Relaxed surfaces of WB2 (P63/mmc)

Miller indices refer to the conventional cell with roughly a = 3.0 Å, c = 13.9 Å. A slab's termination, or an adsorbate's site, needn't be the most stable one. Unless it was free, the lattice is the bulk crystal's, which may come from another functional.

A (10-12) slab (24 B and 12 W atoms), relaxed in RPBE:
36
Lattice="3.0315 0 0 0 15.0559 0 0 0 21.8107" pbc="T T F"
B 0 9.245 7.592
W 1.516 10.935 7.662
B 1.516 8.613 7.819
B 0 5.03 8.119
B 0 1.577 8.33
W 1.516 3.315 8.318
B 1.516 13.075 8.35
B 0 12.301 8.669
W 0 7.227 8.831
B 1.516 1.083 8.927
B 1.516 5.467 8.871
W 0 14.449 9.439
W 0 10.174 9.908
B 1.516 8.395 10.163
B 1.516 4.178 10.388
W 0 2.371 10.593
B 0 12.295 10.638
B 1.516 0.595 10.836
B 0 8.052 10.975
W 1.516 6.276 11.217
B 1.516 11.408 11.173
B 0 4.469 11.423
B 0 0.252 11.648
W 1.516 13.528 11.902
W 1.516 9.253 12.372
B 0 3.18 12.94
B 0 7.564 12.884
W 1.516 1.42 12.979
B 1.516 11.401 13.142
W 0 5.331 13.493
B 1.516 7.069 13.48
B 0 10.628 13.461
B 1.516 3.617 13.692
B 0 0.034 13.991
W 0 12.768 14.149
B 1.516 14.458 14.219

A (10-12) slab with O added as an adsorbate (48 B, 1 O and 24 W atoms), relaxed in RPBE with the first 38 atoms held:
73
Lattice="6.063 0 0 0 15.0559 0 0 0 21.8107" pbc="T T F"
B 0 9.245 6.342
B 3.032 9.245 6.342
W 1.516 10.935 6.412
W 4.547 10.935 6.412
B 1.516 8.613 6.569
B 4.547 8.613 6.569
B 0 5.03 6.869
B 3.032 5.03 6.869
B 0 1.577 7.08
B 3.032 1.577 7.08
W 1.516 3.315 7.068
W 4.547 3.315 7.068
B 1.516 13.075 7.1
B 4.547 13.075 7.1
B 0 12.301 7.419
B 3.032 12.301 7.419
B 1.516 5.467 7.621
B 4.547 5.467 7.621
W 0 7.227 7.581
W 3.032 7.227 7.581
B 1.516 1.083 7.677
B 4.547 1.083 7.677
W 0 14.449 8.189
W 3.032 14.449 8.189
W 0 10.174 8.658
W 3.032 10.174 8.658
B 1.516 8.395 8.913
B 4.547 8.395 8.913
B 1.516 4.178 9.138
B 4.547 4.178 9.138
W 0 2.371 9.343
W 3.032 2.371 9.343
B 0 12.295 9.388
B 3.032 12.295 9.388
B 1.516 0.595 9.586
B 4.547 0.595 9.586
B 0 8.052 9.725
B 3.032 8.052 9.725
B 1.516 11.415 9.943
B 4.547 11.413 9.93
W 1.516 6.276 9.962
W 4.547 6.275 9.965
B 0 4.465 10.175
B 3.031 4.465 10.175
B 0.001 0.248 10.395
B 3.03 0.248 10.395
W 1.516 13.547 10.645
W 4.547 13.537 10.661
W 1.516 9.277 11.114
W 4.547 9.277 11.13
B 0.001 7.568 11.628
B 3.03 7.568 11.628
W 1.516 1.409 11.729
W 4.547 1.409 11.728
B 0 3.174 11.691
B 3.032 3.174 11.691
B 4.547 11.425 11.769
B 1.516 11.433 11.902
W 0 5.331 12.243
W 3.031 5.331 12.243
B 1.516 7.068 12.221
B 4.547 7.067 12.218
B 3.035 10.627 12.206
B 6.059 10.627 12.206
B 1.516 3.6 12.448
B 4.547 3.631 12.435
B 0.018 15.042 12.719
B 3.013 15.042 12.719
B 4.547 14.496 12.809
B 1.516 14.383 12.965
W 3.08 12.703 13.056
W 6.015 12.703 13.056
O 4.547 12.327 14.316

A (10-12) slab with O added as an adsorbate (48 B, 1 O and 24 W atoms), relaxed in RPBE with the first 38 atoms held:
73
Lattice="6.063 0 0 0 15.0559 0 0 0 21.8107" pbc="T T F"
B 0 9.245 6.342
B 3.032 9.245 6.342
W 1.516 10.935 6.412
W 4.547 10.935 6.412
B 1.516 8.613 6.569
B 4.547 8.613 6.569
B 0 5.03 6.869
B 3.032 5.03 6.869
B 0 1.577 7.08
B 3.032 1.577 7.08
W 1.516 3.315 7.068
W 4.547 3.315 7.068
B 1.516 13.075 7.1
B 4.547 13.075 7.1
B 0 12.301 7.419
B 3.032 12.301 7.419
B 1.516 5.467 7.621
B 4.547 5.467 7.621
W 0 7.227 7.581
W 3.032 7.227 7.581
B 1.516 1.083 7.677
B 4.547 1.083 7.677
W 0 14.449 8.189
W 3.032 14.449 8.189
W 0 10.174 8.658
W 3.032 10.174 8.658
B 1.516 8.395 8.913
B 4.547 8.395 8.913
B 1.516 4.178 9.138
B 4.547 4.178 9.138
W 0 2.371 9.343
W 3.032 2.371 9.343
B 0 12.295 9.388
B 3.032 12.295 9.388
B 1.516 0.595 9.586
B 4.547 0.595 9.586
B 0 8.052 9.725
B 3.032 8.052 9.725
B 1.51 11.418 9.934
B 4.553 11.418 9.934
W 1.516 6.276 9.967
W 4.547 6.276 9.967
B 0 4.465 10.176
B 3.032 4.464 10.174
B 0 0.257 10.409
B 3.032 0.253 10.39
W 1.529 13.543 10.635
W 4.534 13.543 10.635
W 1.516 9.26 11.125
W 4.547 9.26 11.125
B 0 7.554 11.622
B 3.032 7.556 11.618
W 1.537 1.419 11.732
W 4.526 1.419 11.732
B 0 3.166 11.683
B 3.032 3.184 11.677
B 1.523 11.421 11.87
B 4.54 11.421 11.87
B 0 10.619 12.125
W 0 5.328 12.246
W 3.032 5.331 12.243
B 1.516 7.065 12.225
B 4.547 7.065 12.225
B 3.032 10.639 12.23
B 0 14.829 12.27
B 1.52 3.61 12.438
B 4.543 3.61 12.438
B 3.032 0.073 12.878
W 3.032 12.777 12.877
B 1.519 14.427 12.89
B 4.544 14.427 12.89
W 0 12.661 13.243
O 0 12.189 14.908

A (10-12) slab with CO added as an adsorbate (48 B, 1 C, 1 O and 24 W atoms), relaxed in RPBE with the first 38 atoms held:
74
Lattice="6.063 0 0 0 15.0559 0 0 0 21.8107" pbc="T T F"
B 0 9.245 6.342
B 3.032 9.245 6.342
W 1.516 10.935 6.412
W 4.547 10.935 6.412
B 1.516 8.613 6.569
B 4.547 8.613 6.569
B 0 5.03 6.869
B 3.032 5.03 6.869
B 0 1.577 7.08
B 3.032 1.577 7.08
W 1.516 3.315 7.068
W 4.547 3.315 7.068
B 1.516 13.075 7.1
B 4.547 13.075 7.1
B 0 12.301 7.419
B 3.032 12.301 7.419
B 1.516 5.467 7.621
B 4.547 5.467 7.621
W 0 7.227 7.581
W 3.032 7.227 7.581
B 1.516 1.083 7.677
B 4.547 1.083 7.677
W 0 14.449 8.189
W 3.032 14.449 8.189
W 0 10.174 8.658
W 3.032 10.174 8.658
B 1.516 8.395 8.913
B 4.547 8.395 8.913
B 1.516 4.178 9.138
B 4.547 4.178 9.138
W 0 2.371 9.343
W 3.032 2.371 9.343
B 0 12.295 9.388
B 3.032 12.295 9.388
B 1.516 0.595 9.586
B 4.547 0.595 9.586
B 0 8.052 9.725
B 3.032 8.052 9.725
B 1.519 11.408 9.937
B 4.544 11.408 9.936
W 1.517 6.279 9.967
W 4.546 6.279 9.967
B 0 4.468 10.174
B 3.032 4.469 10.172
B 0 0.26 10.417
B 3.032 0.253 10.393
W 1.53 13.542 10.643
W 4.534 13.542 10.644
W 1.523 9.261 11.111
W 4.54 9.262 11.112
B 0 7.576 11.638
W 1.536 1.426 11.723
W 4.527 1.426 11.723
B 0 3.171 11.702
B 3.031 3.187 11.708
B 3.032 7.584 11.659
B 1.52 11.404 11.885
B 4.542 11.404 11.885
W 0 5.339 12.24
W 3.031 5.345 12.243
B 1.515 7.078 12.233
B 4.548 7.078 12.234
B 0 10.631 12.225
B 3.031 10.618 12.202
B 1.517 3.629 12.436
B 4.546 3.629 12.436
B 0 14.899 12.368
B 3.031 0.088 12.852
W 3.032 12.781 12.917
B 1.524 14.456 12.93
B 4.539 14.456 12.93
W 0 12.706 12.99
C 6.051 11.935 14.864
O 6.044 11.482 15.939

A (10-12) slab with CO added as an adsorbate (48 B, 1 C, 1 O and 24 W atoms), relaxed in RPBE with the first 38 atoms held:
74
Lattice="6.063 0 0 0 15.0559 0 0 0 21.8107" pbc="T T F"
B 0 9.245 6.342
B 3.032 9.245 6.342
W 1.516 10.935 6.412
W 4.547 10.935 6.412
B 1.516 8.613 6.569
B 4.547 8.613 6.569
B 0 5.03 6.869
B 3.032 5.03 6.869
B 0 1.577 7.08
B 3.032 1.577 7.08
W 1.516 3.315 7.068
W 4.547 3.315 7.068
B 1.516 13.075 7.1
B 4.547 13.075 7.1
B 0 12.301 7.419
B 3.032 12.301 7.419
B 1.516 5.467 7.621
B 4.547 5.467 7.621
W 0 7.227 7.581
W 3.032 7.227 7.581
B 1.516 1.083 7.677
B 4.547 1.083 7.677
W 0 14.449 8.189
W 3.032 14.449 8.189
W 0 10.174 8.658
W 3.032 10.174 8.658
B 1.516 8.395 8.913
B 4.547 8.395 8.913
B 1.516 4.178 9.138
B 4.547 4.178 9.138
W 0 2.371 9.343
W 3.032 2.371 9.343
B 0 12.295 9.388
B 3.032 12.295 9.388
B 1.516 0.595 9.586
B 4.547 0.595 9.586
B 0 8.052 9.725
B 3.032 8.052 9.725
B 1.519 11.412 9.931
B 4.545 11.41 9.938
W 1.516 6.28 9.969
W 4.545 6.277 9.966
B 0 4.468 10.174
B 3.03 4.467 10.174
B 0 0.257 10.413
B 3.029 0.251 10.394
W 4.534 13.553 10.615
W 1.524 13.534 10.673
W 1.517 9.269 11.115
W 4.539 9.259 11.109
B 3.03 7.58 11.647
B 6.062 7.575 11.64
W 1.534 1.428 11.722
W 4.525 1.423 11.722
B 3.03 3.185 11.707
B 6.06 3.17 11.696
B 1.526 11.414 11.815
B 4.55 11.401 11.945
W 3.033 5.343 12.243
W 6.06 5.336 12.241
B 1.514 7.073 12.232
B 4.546 7.078 12.231
B 0.02 10.627 12.227
B 3.032 10.622 12.178
B 6.049 14.882 12.333
B 1.515 3.629 12.433
B 4.544 3.623 12.437
B 3.035 0.076 12.866
B 4.533 14.418 12.928
B 1.523 14.492 12.902
W 0.046 12.721 13.003
W 3.025 12.753 12.992
C 1.267 12.302 14.505
O 2.33 12.151 15.102

A (10-12) slab (48 B and 24 W atoms), relaxed in RPBE with the first 38 atoms held:
72
Lattice="6.063 0 0 0 15.0559 0 0 0 21.8107" pbc="T T F"
B 0 9.245 6.342
B 3.032 9.245 6.342
W 1.516 10.935 6.412
W 4.547 10.935 6.412
B 1.516 8.613 6.569
B 4.547 8.613 6.569
B 0 5.03 6.869
B 3.032 5.03 6.869
B 0 1.577 7.08
B 3.032 1.577 7.08
W 1.516 3.315 7.068
W 4.547 3.315 7.068
B 1.516 13.075 7.1
B 4.547 13.075 7.1
B 0 12.301 7.419
B 3.032 12.301 7.419
B 1.516 5.467 7.621
B 4.547 5.467 7.621
W 0 7.227 7.581
W 3.032 7.227 7.581
B 1.516 1.083 7.677
B 4.547 1.083 7.677
W 0 14.449 8.189
W 3.032 14.449 8.189
W 0 10.174 8.658
W 3.032 10.174 8.658
B 1.516 8.395 8.913
B 4.547 8.395 8.913
B 1.516 4.178 9.138
B 4.547 4.178 9.138
W 0 2.371 9.343
W 3.032 2.371 9.343
B 0 12.295 9.388
B 3.032 12.295 9.388
B 1.516 0.595 9.586
B 4.547 0.595 9.586
B 0 8.052 9.725
B 3.032 8.052 9.725
B 1.516 11.407 9.924
B 4.547 11.407 9.924
W 1.516 6.276 9.966
W 4.547 6.276 9.966
B 0 4.468 10.173
B 3.032 4.468 10.174
B 0 0.256 10.4
B 3.032 0.256 10.4
W 1.516 13.531 10.65
W 4.547 13.531 10.65
W 1.516 9.255 11.122
W 4.547 9.255 11.122
B 0 7.565 11.631
B 3.031 7.565 11.631
W 1.515 1.424 11.731
W 4.548 1.424 11.731
B 0 3.183 11.693
B 3.032 3.182 11.692
B 1.516 11.402 11.893
B 4.547 11.402 11.894
W 0 5.334 12.243
W 3.032 5.334 12.243
B 1.516 7.072 12.23
B 4.547 7.072 12.23
B 0 10.63 12.215
B 3.032 10.629 12.214
B 1.516 3.62 12.442
B 4.547 3.62 12.442
B 0 0.04 12.745
B 3.031 0.033 12.732
W 0 12.772 12.895
W 3.031 12.771 12.895
B 1.515 14.462 12.967
B 4.548 14.462 12.967

A (10-12) slab (32 B and 16 W atoms), relaxed in RPBE:
48
Lattice="3.0315 0 0 0 15.0559 0 0 0 24.2712" pbc="T T F"
B 0 9.25 7.568
W 1.516 10.956 7.653
B 1.516 8.624 7.808
B 0 5.012 8.118
W 1.516 3.295 8.327
B 0 1.564 8.353
B 1.516 13.095 8.354
B 0 12.321 8.645
W 0 7.214 8.803
B 1.516 5.447 8.88
B 1.516 1.081 8.972
W 0 14.444 9.489
W 0 10.175 9.871
B 1.516 8.41 10.107
B 1.516 4.178 10.391
B 0 12.286 10.635
W 0 2.381 10.655
B 1.516 0.605 10.833
B 0 8.079 10.914
W 1.516 6.272 11.208
B 1.516 11.39 11.195
B 0 4.477 11.438
B 0 0.261 11.674
W 1.516 13.508 11.924
W 1.516 9.279 12.347
B 0 7.471 12.598
B 0 3.254 12.833
W 1.516 1.459 13.063
B 1.516 11.398 13.076
B 1.516 7.127 13.438
B 0 14.708 13.357
W 0 5.351 13.617
B 0 10.501 13.636
B 1.516 3.553 13.88
B 1.516 14.377 14.164
W 0 12.612 14.4
W 0 8.343 14.782
B 1.516 6.65 15.299
B 1.516 2.284 15.391
W 0 0.517 15.468
B 0 10.466 15.627
W 1.516 4.436 15.944
B 0 6.167 15.918
B 1.516 9.692 15.917
B 0 2.719 16.153
B 1.516 14.163 16.463
W 1.516 11.831 16.618
B 0 13.537 16.703

A (10-12) slab with CO added as an adsorbate (64 B, 1 C, 1 O and 32 W atoms), relaxed in RPBE with the first 48 atoms held:
98
Lattice="6.063 0 0 0 15.0559 0 0 0 24.2712" pbc="T T F"
B 0 9.25 6.318
B 3.032 9.25 6.318
W 1.516 10.956 6.403
W 4.547 10.956 6.403
B 1.516 8.624 6.558
B 4.547 8.624 6.558
B 0 5.012 6.868
B 3.032 5.012 6.868
B 0 1.564 7.103
B 3.032 1.564 7.103
W 1.516 3.295 7.077
W 4.547 3.295 7.077
B 1.516 13.095 7.104
B 4.547 13.095 7.104
B 0 12.321 7.395
B 3.032 12.321 7.395
B 1.516 5.447 7.63
B 4.547 5.447 7.63
W 0 7.214 7.553
W 3.032 7.214 7.553
B 1.516 1.081 7.722
B 4.547 1.081 7.722
W 0 14.444 8.239
W 3.032 14.444 8.239
W 0 10.175 8.621
W 3.032 10.175 8.621
B 1.516 8.41 8.857
B 4.547 8.41 8.857
B 1.516 4.178 9.141
B 4.547 4.178 9.141
W 0 2.381 9.405
W 3.032 2.381 9.405
B 0 12.286 9.385
B 3.032 12.286 9.385
B 1.516 0.605 9.583
B 4.547 0.605 9.583
B 0 8.079 9.664
B 3.032 8.079 9.664
B 1.516 11.39 9.945
B 4.547 11.39 9.945
W 1.516 6.272 9.958
W 4.547 6.272 9.958
B 0 4.477 10.188
B 3.032 4.477 10.188
B 0 0.261 10.424
B 3.032 0.261 10.424
W 1.516 13.508 10.674
W 4.547 13.508 10.674
W 1.516 9.279 11.102
W 4.547 9.274 11.094
B 0.001 7.468 11.345
B 3.031 7.468 11.346
B 0 3.254 11.585
B 3.031 3.254 11.585
W 1.516 1.46 11.81
W 4.547 1.454 11.822
B 1.516 11.399 11.838
B 4.547 11.394 11.823
B 3.034 14.706 12.1
B 6.061 14.707 12.1
B 1.516 7.125 12.191
B 4.547 7.124 12.188
W 0 5.348 12.369
W 3.031 5.348 12.369
B 3.035 10.504 12.399
B 6.06 10.504 12.398
B 1.516 3.555 12.631
B 4.547 3.552 12.633
B 1.516 14.383 12.922
B 4.547 14.368 12.905
W 3.049 12.62 13.149
W 6.046 12.62 13.149
W 3.039 8.349 13.525
W 6.056 8.349 13.525
B 4.547 6.653 14.048
B 1.516 2.27 14.149
B 1.516 6.661 14.061
W 3.05 0.519 14.205
W 6.046 0.519 14.205
B 4.547 2.287 14.15
B 3.034 10.474 14.363
B 6.06 10.474 14.364
B 4.547 9.683 14.639
W 1.516 4.44 14.692
W 4.547 4.444 14.695
B -0.001 6.17 14.671
B 3.032 6.17 14.671
B 1.516 9.696 14.684
B 1.516 13.961 14.832
B 3.033 2.726 14.897
B 6.061 2.725 14.898
B 4.547 14.229 15.345
W 4.547 11.853 15.385
B 3.042 13.535 15.42
B 6.053 13.535 15.42
W 1.515 11.764 15.466
C 1.514 11.024 17.354
O 1.512 10.586 18.436

A (10-12) slab (64 B and 32 W atoms), relaxed in RPBE with the first 48 atoms held:
96
Lattice="6.063 0 0 0 15.0559 0 0 0 24.2712" pbc="T T F"
B 0 9.25 6.318
B 3.032 9.25 6.318
W 1.516 10.956 6.403
W 4.547 10.956 6.403
B 1.516 8.624 6.558
B 4.547 8.624 6.558
B 0 5.012 6.868
B 3.032 5.012 6.868
B 0 1.564 7.103
B 3.032 1.564 7.103
W 1.516 3.295 7.077
W 4.547 3.295 7.077
B 1.516 13.095 7.104
B 4.547 13.095 7.104
B 0 12.321 7.395
B 3.032 12.321 7.395
B 1.516 5.447 7.63
B 4.547 5.447 7.63
W 0 7.214 7.553
W 3.032 7.214 7.553
B 1.516 1.081 7.722
B 4.547 1.081 7.722
W 0 14.444 8.239
W 3.032 14.444 8.239
W 0 10.175 8.621
W 3.032 10.175 8.621
B 1.516 8.41 8.857
B 4.547 8.41 8.857
B 1.516 4.178 9.141
B 4.547 4.178 9.141
W 0 2.381 9.405
W 3.032 2.381 9.405
B 0 12.286 9.385
B 3.032 12.286 9.385
B 1.516 0.605 9.583
B 4.547 0.605 9.583
B 0 8.079 9.664
B 3.032 8.079 9.664
B 1.516 11.39 9.945
B 4.547 11.39 9.945
W 1.516 6.272 9.958
W 4.547 6.272 9.958
B 0 4.477 10.188
B 3.032 4.477 10.188
B 0 0.261 10.424
B 3.032 0.261 10.424
W 1.516 13.508 10.674
W 4.547 13.508 10.674
W 1.516 9.279 11.098
W 4.547 9.279 11.098
B 0 7.468 11.347
B 3.032 7.468 11.347
B 0 3.253 11.583
B 3.032 3.253 11.583
W 1.516 1.459 11.815
W 4.547 1.459 11.815
B 1.516 11.397 11.828
B 4.547 11.397 11.828
B 0 14.707 12.107
B 3.032 14.707 12.107
B 1.516 7.124 12.189
B 4.547 7.124 12.189
W 0 5.348 12.37
W 3.031 5.348 12.37
B 0 10.5 12.384
B 3.032 10.5 12.384
B 1.516 3.552 12.631
B 4.547 3.552 12.631
B 1.516 14.375 12.913
B 4.547 14.376 12.914
W 0 12.611 13.154
W 3.032 12.611 13.154
W 0 8.341 13.532
W 3.032 8.341 13.532
B 1.516 6.649 14.05
B 4.547 6.649 14.049
B 1.516 2.284 14.135
B 4.547 2.284 14.136
W 0.001 0.517 14.217
W 3.031 0.517 14.217
B 0 10.461 14.393
B 3.031 10.461 14.392
W 1.516 4.437 14.695
W 4.547 4.437 14.695
B 0 6.167 14.671
B 3.032 6.167 14.671
B 1.516 9.69 14.659
B 4.547 9.691 14.658
B 0 2.718 14.901
B 3.032 2.718 14.901
B 1.515 14.171 15.22
B 4.547 14.166 15.21
W 1.516 11.836 15.366
W 4.548 11.835 15.366
B 0 13.54 15.454
B 3.031 13.54 15.454
